Crystal record: RbNaZnSe2 (C2/c)

RbNaZnSe2 was built from CsNaZnS2 (C2/c; itself a constructed crystal) by replacing Cs by Rb, then replacing S by Se.

VASP relaxed the cell in HSE06, with PBE PAW potentials (Na_pv, Zn, Se, Rb_sv), a 520 eV cutoff, Gaussian smearing of 0.02 eV, 25% exact exchange screened at 0.2 1/Å, and energies, forces and stresses corrected to twice the k-points along each axis by r2SCAN's change. A copy was also relaxed with r2SCAN (VASP) and the machine-learned potential MACE-MPA-0.

Computing times, on virtual CPUs of a shared Intel Xeon server
Method | k-points | One run
HSE06 (VASP) | 3×3×3 | 9.2 min on 16 CPUs
r2SCAN (VASP) | 5×5×5 | 5.1 min on 8 CPUs
mBJ (VASP) | 5×5×5 | 7.4 min on 4 CPUs
mBEEF (VASP) | 5×5×5 | 12 min on 6 CPUs
MACE-MPA-0 | n/a | under 1 s on 1 CPU
One run is the wall time to compute the 10-atom cell from scratch, at fixed geometry with those k-points, plus any analysis of its bands, orbitals and charges, which differs between methods. Semilocal runs correct the energies, forces and stresses of HSE06 (VASP) for a coarse k-mesh, and a single run's time leaves them out.

The HSE06 k-mesh is coarse, which can put its gap about 0.05 eV off.

The crystal is monoclinic (C2/c). Its primitive cell in extended XYZ format, in Å:
10
Lattice="4.3189 -6.06 -0.1097 4.3189 6.06 -0.1097 -3.7168 0 5.6939" pbc="T T T"
Na 3.39 3.162 1.314
Na 1.531 -3.162 4.161
Se 5.419 -1.299 0.612
Se -0.498 1.299 4.862
Se 1.361 -1.299 2.015
Se 3.56 1.299 3.459
Zn 3.39 -0.05 1.314
Zn 1.531 0.05 4.161
Rb 3.39 -4.607 1.314
Rb 1.531 4.607 4.161

Band gap (eV): HSE06 gives 2.82, r2SCAN gives 2.45
Formation energy (eV/atom): HSE06 gives −1.107, r2SCAN gives −1.161, MACE-MPA-0 gives −0.986
Volume per atom (Å³): HSE06 gives 29.31, r2SCAN gives 28.80, MACE-MPA-0 gives 29.78
Harmonic-mean electron mass (m_e): r2SCAN gives 0.235

In HSE06 the gap is direct; the valence edge is mainly Se p; the conduction edge is mainly Se s and Zn s. mBJ in the program VASP disagrees on the band gap, giving 3.62 eV.

At 0 K, MACE-MPA-0 finds it unstable against strain.